Relaxed structures: P213 OsSi(100) on Pnma SrY2O4(001)

3 cells of OsSi(100) on 2 of SrY2O4(001), with [011] along [010]; the film is strained by +1.5% and −0.3% in the plane and −0.6% along its normal. The learned potential PET-MAD placed the film on the substrate, for up to three pairs of terminations. DFT then relaxed up to 6 Å on each side of the interface, with the rest of the substrate held and the rest of the film rigid, and the same atoms of each slab alone.

The interface (64 O, 60 Os, 60 Si, 16 Sr and 32 Y atoms), relaxed in r2SCAN+rVV10:
232
Lattice="-6.8076 0 0 -3.4038 -10.0304 0 0 0 60.48" pbc="T T F"
O -5.955 -0.317 7.158
O -2.552 -0.317 7.158
O -7.659 -7.224 7.744
O -4.255 -7.224 7.744
Sr -5.958 -2.511 7.912
Sr -2.555 -2.511 7.912
Y -7.658 -9.407 8.086
Y -4.254 -9.407 8.086
Y -5.956 -6.036 8.296
Y -2.553 -6.036 8.296
O -7.663 -4.363 8.393
O -4.259 -4.363 8.393
O -4.256 -1.494 9.415
O -0.852 -1.494 9.415
O -9.361 -8.844 9.779
O -5.958 -8.844 9.779
O -5.958 -5.775 10.442
O -2.554 -5.775 10.442
Y -7.66 -4.23 10.84
Y -4.256 -4.23 10.84
Y -5.956 -0.794 10.85
Y -2.552 -0.794 10.85
Sr -7.659 -7.63 11.232
Sr -4.255 -7.63 11.232
O -5.958 -2.952 11.642
O -2.554 -2.952 11.642
O -4.255 -0.149 12.084
O -0.851 -0.149 12.084
O -7.659 -5.164 12.882
O -4.255 -5.164 12.882
O -9.361 -7.908 13.367
O -5.957 -7.908 13.367
Sr -7.659 -2.53 13.672
Sr -4.255 -2.53 13.672
Y -7.659 -9.252 14.126
Y -4.255 -9.252 14.126
Y -5.957 -5.788 14.14
Y -2.553 -5.788 14.14
O -5.957 -0.751 14.533
O -2.553 -0.751 14.533
O -5.957 -3.746 15.223
O -2.553 -3.746 15.223
O -7.659 -6.284 15.687
O -4.255 -6.284 15.687
O -7.659 -9.28 16.377
O -4.255 -9.28 16.377
Y -7.659 -4.243 16.77
Y -4.255 -4.243 16.77
Y -5.957 -0.778 16.784
Y -2.553 -0.778 16.784
Sr -5.957 -7.5 17.238
Sr -2.553 -7.5 17.238
O -4.255 -2.122 17.543
O -0.851 -2.122 17.543
O -5.957 -4.866 18.028
O -2.553 -4.866 18.028
O -9.361 -9.882 18.826
O -5.957 -9.882 18.826
O -7.659 -7.137 19.311
O -4.255 -7.137 19.311
Sr -5.957 -2.485 19.616
Sr -2.553 -2.485 19.616
Y -7.659 -9.258 20.085
Y -4.255 -9.258 20.085
Y -5.957 -5.794 20.07
Y -2.553 -5.794 20.07
O -7.659 -4.264 20.477
O -4.255 -4.264 20.477
O -4.255 -1.269 21.167
O -0.851 -1.269 21.167
O -9.361 -8.762 21.632
O -5.957 -8.762 21.632
O -5.957 -5.766 22.322
O -2.553 -5.766 22.322
Y -7.659 -4.237 22.728
Y -4.255 -4.237 22.728
Y -5.957 -0.772 22.714
Y -2.553 -0.772 22.714
Sr -7.659 -7.545 23.182
Sr -4.255 -7.545 23.182
O -5.957 -2.893 23.487
O -2.553 -2.893 23.487
O -4.255 -0.149 23.972
O -0.851 -0.149 23.972
O -7.676 -5.175 24.745
O -4.274 -5.201 24.72
O -5.934 -7.947 25.236
O -9.353 -7.948 25.253
Sr -4.246 -2.557 25.555
Sr -7.646 -2.547 25.68
Y -7.628 -9.27 26.004
Y -4.228 -9.27 26
Y -5.973 -5.811 25.974
Y -2.581 -5.802 25.969
O -2.537 -0.76 26.426
O -5.897 -0.771 26.451
O -2.651 -3.856 27.106
O -5.93 -3.838 27.081
O -4.288 -6.351 27.492
O -7.69 -6.32 27.481
O -7.613 -9.284 28.27
O -4.179 -9.294 28.316
Y -7.753 -4.28 28.633
Y -4.36 -4.287 28.646
Y -2.442 -0.801 28.643
O -0.775 -2.137 28.67
Y -5.872 -0.855 28.669
Sr -9.328 -7.572 28.887
Sr -5.959 -7.452 29.009
O -4.099 -2.128 29.246
O -6.082 -5.179 29.675
O -2.739 -5.356 29.778
Si -2.441 -5.554 31.416
Os -3.827 -1.479 31.397
Si -6.07 -9.298 31.577
Os -6.875 -4.791 31.591
Si -6.026 -2.516 31.627
Os -3.8 -8.305 31.683
Si -8.862 -9.928 32.049
Si -1.963 -3.201 32.214
Si -5.508 -6.669 32.269
Os -7.853 -7.44 32.431
Os -4.232 -4.083 32.525
Os -0.936 -0.9 32.46
Os -3.51 -6.538 33.648
Os -6.925 -9.878 33.74
Si -7.754 -5.486 33.838
Os -6.835 -3.207 33.832
Si -4.4 -2.098 33.793
Si -4.479 -8.927 33.868
Si -8.374 -8.209 34.636
Si -4.93 -4.84 34.686
Si -1.552 -1.55 34.682
Os -6.069 -7.359 34.828
Os -2.619 -4.063 34.871
Os -6.073 -0.678 34.863
Os -3.53 -8.212 35.986
Os -3.528 -1.554 36.018
Os -6.911 -4.906 36.06
Si -6.089 -9.325 36.179
Si -2.648 -5.976 36.197
Si -6.053 -2.626 36.196
Si -8.909 -9.905 37.033
Si -5.505 -6.561 37.033
Si -2.101 -3.218 37.033
Os -7.789 -7.389 37.195
Os -4.385 -4.046 37.195
Os -0.981 -0.702 37.195
Os -6.937 -9.895 38.367
Os -3.533 -6.552 38.367
Os -6.937 -3.208 38.367
Si -4.38 -8.798 38.554
Si -7.784 -5.455 38.554
Si -4.38 -2.111 38.554
Si -8.353 -8.223 39.385
Si -4.949 -4.88 39.385
Si -1.546 -1.536 39.385
Os -6.069 -7.394 39.556
Os -2.666 -4.051 39.556
Os -6.069 -0.707 39.556
Os -3.516 -8.238 40.726
Os -6.92 -4.895 40.726
Os -3.516 -1.551 40.726
Si -6.077 -9.335 40.906
Si -2.673 -5.991 40.906
Si -6.077 -2.648 40.906
Si -8.909 -9.905 41.747
Si -5.505 -6.561 41.747
Si -2.101 -3.218 41.747
Os -7.789 -7.389 41.909
Os -4.385 -4.046 41.909
Os -0.981 -0.702 41.909
Os -6.937 -9.895 43.081
Os -3.533 -6.552 43.081
Os -6.937 -3.208 43.081
Si -4.38 -8.798 43.268
Si -7.784 -5.455 43.268
Si -4.38 -2.111 43.268
Si -8.353 -8.223 44.098
Si -4.949 -4.88 44.098
Si -1.546 -1.536 44.098
Os -6.069 -7.394 44.27
Os -2.666 -4.051 44.27
Os -6.069 -0.707 44.27
Os -3.516 -8.238 45.44
Os -6.92 -4.895 45.44
Os -3.516 -1.551 45.44
Si -6.077 -9.335 45.62
Si -2.673 -5.991 45.62
Si -6.077 -2.648 45.62
Si -8.909 -9.905 46.461
Si -5.505 -6.561 46.461
Si -2.101 -3.218 46.461
Os -7.789 -7.389 46.623
Os -4.385 -4.046 46.623
Os -0.981 -0.702 46.623
Os -6.937 -9.895 47.795
Os -3.533 -6.552 47.795
Os -6.937 -3.208 47.795
Si -4.38 -8.798 47.982
Si -7.784 -5.455 47.982
Si -4.38 -2.111 47.982
Si -8.353 -8.223 48.812
Si -4.949 -4.88 48.812
Si -1.546 -1.536 48.812
Os -6.051 -7.381 48.964
Os -2.647 -4.038 48.964
Os -6.051 -0.694 48.964
Os -3.535 -8.243 50.146
Os -6.939 -4.9 50.146
Os -3.535 -1.556 50.146
Si -6.114 -9.325 50.323
Si -2.71 -5.982 50.323
Si -6.114 -2.638 50.323
Si -8.855 -9.89 51.159
Os -7.828 -7.434 51.2
Si -5.451 -6.546 51.159
Os -4.424 -4.09 51.2
Si -2.048 -3.203 51.159
Os -1.02 -0.747 51.2
Os -6.789 -9.919 52.526
Os -3.385 -6.576 52.526
Os -6.789 -3.232 52.526
Si -4.362 -8.812 52.773
Si -7.766 -5.469 52.773
Si -4.363 -2.125 52.773
Si -8.489 -8.286 53.397
Os -6.134 -7.188 53.361
Si -5.085 -4.943 53.397
Os -2.73 -3.845 53.361
Si -1.682 -1.599 53.397
Os -6.134 -0.501 53.361

The strained slab of P213 OsSi(100) alone (60 Os and 60 Si atoms), relaxed in r2SCAN+rVV10:
120
Lattice="-6.8076 0 0 -3.4038 -10.0304 0 0 0 35.84" pbc="T T F"
Si -5.997 -9.27 6.979
Os -3.73 -8.22 7.044
Si -2.593 -5.926 6.979
Os -7.134 -4.877 7.044
Si -5.997 -2.582 6.979
Os -3.73 -1.534 7.044
Si -8.842 -9.93 7.561
Si -5.438 -6.587 7.561
Si -2.034 -3.243 7.561
Os -7.716 -7.548 7.893
Os -4.312 -4.204 7.893
Os -0.908 -0.861 7.893
Os -6.87 -9.896 9.209
Si -4.405 -8.872 9.235
Os -3.466 -6.553 9.209
Si -7.809 -5.529 9.235
Os -6.87 -3.209 9.209
Si -4.406 -2.186 9.235
Si -8.351 -8.222 10.095
Si -4.948 -4.878 10.095
Si -1.544 -1.535 10.095
Os -6.042 -7.409 10.273
Os -2.638 -4.066 10.273
Os -6.042 -0.722 10.273
Os -3.519 -8.274 11.448
Os -6.923 -4.93 11.448
Os -3.519 -1.587 11.448
Si -6.053 -9.352 11.611
Si -2.65 -6.009 11.611
Si -6.053 -2.665 11.611
Si -8.899 -9.942 12.453
Si -5.496 -6.598 12.453
Si -2.092 -3.255 12.453
Os -7.78 -7.426 12.615
Os -4.376 -4.082 12.615
Os -0.972 -0.739 12.615
Os -6.928 -9.932 13.787
Os -3.524 -6.589 13.787
Os -6.928 -3.245 13.787
Si -4.371 -8.835 13.975
Si -7.774 -5.492 13.975
Si -4.371 -2.148 13.975
Si -8.344 -8.26 14.805
Si -4.94 -4.916 14.805
Si -1.536 -1.573 14.805
Os -6.06 -7.431 14.977
Os -2.656 -4.088 14.977
Os -6.06 -0.744 14.977
Os -3.507 -8.275 16.146
Os -6.911 -4.932 16.146
Os -3.507 -1.588 16.146
Si -6.068 -9.372 16.326
Si -2.664 -6.028 16.326
Si -6.068 -2.685 16.326
Si -8.899 -9.942 17.167
Si -5.496 -6.598 17.167
Si -2.092 -3.255 17.167
Os -7.78 -7.426 17.329
Os -4.376 -4.082 17.329
Os -0.972 -0.739 17.329
Os -6.928 -9.932 18.501
Os -3.524 -6.589 18.501
Os -6.928 -3.245 18.501
Si -4.371 -8.835 18.689
Si -7.774 -5.492 18.689
Si -4.371 -2.148 18.689
Si -8.344 -8.26 19.519
Si -4.94 -4.916 19.519
Si -1.536 -1.573 19.519
Os -6.06 -7.431 19.691
Os -2.656 -4.088 19.691
Os -6.06 -0.744 19.691
Os -3.507 -8.275 20.86
Os -6.911 -4.932 20.86
Os -3.507 -1.588 20.86
Si -6.068 -9.372 21.04
Si -2.664 -6.028 21.04
Si -6.068 -2.685 21.04
Si -8.899 -9.942 21.881
Si -5.496 -6.598 21.881
Si -2.092 -3.255 21.881
Os -7.78 -7.426 22.043
Os -4.376 -4.082 22.043
Os -0.972 -0.739 22.043
Os -6.928 -9.932 23.215
Os -3.524 -6.589 23.215
Os -6.928 -3.245 23.215
Si -4.371 -8.835 23.402
Si -7.774 -5.492 23.402
Si -4.371 -2.148 23.402
Si -8.344 -8.26 24.233
Si -4.94 -4.916 24.233
Si -1.536 -1.573 24.233
Os -6.042 -7.418 24.385
Os -2.638 -4.075 24.385
Os -6.042 -0.731 24.385
Os -3.526 -8.28 25.567
Os -6.93 -4.937 25.567
Os -3.526 -1.593 25.567
Si -6.105 -9.362 25.744
Si -2.701 -6.019 25.744
Si -6.105 -2.675 25.744
Si -8.846 -9.927 26.58
Os -7.819 -7.471 26.62
Si -5.442 -6.583 26.58
Os -4.415 -4.127 26.62
Si -2.038 -3.24 26.58
Os -1.011 -0.783 26.62
Os -6.779 -9.956 27.947
Os -3.376 -6.613 27.947
Os -6.779 -3.269 27.947
Si -4.353 -8.849 28.193
Si -7.757 -5.506 28.193
Si -4.353 -2.162 28.193
Si -8.48 -8.323 28.818
Os -6.125 -7.225 28.781
Si -5.076 -4.979 28.818
Os -2.721 -3.882 28.781
Si -1.672 -1.636 28.818
Os -6.125 -0.538 28.781
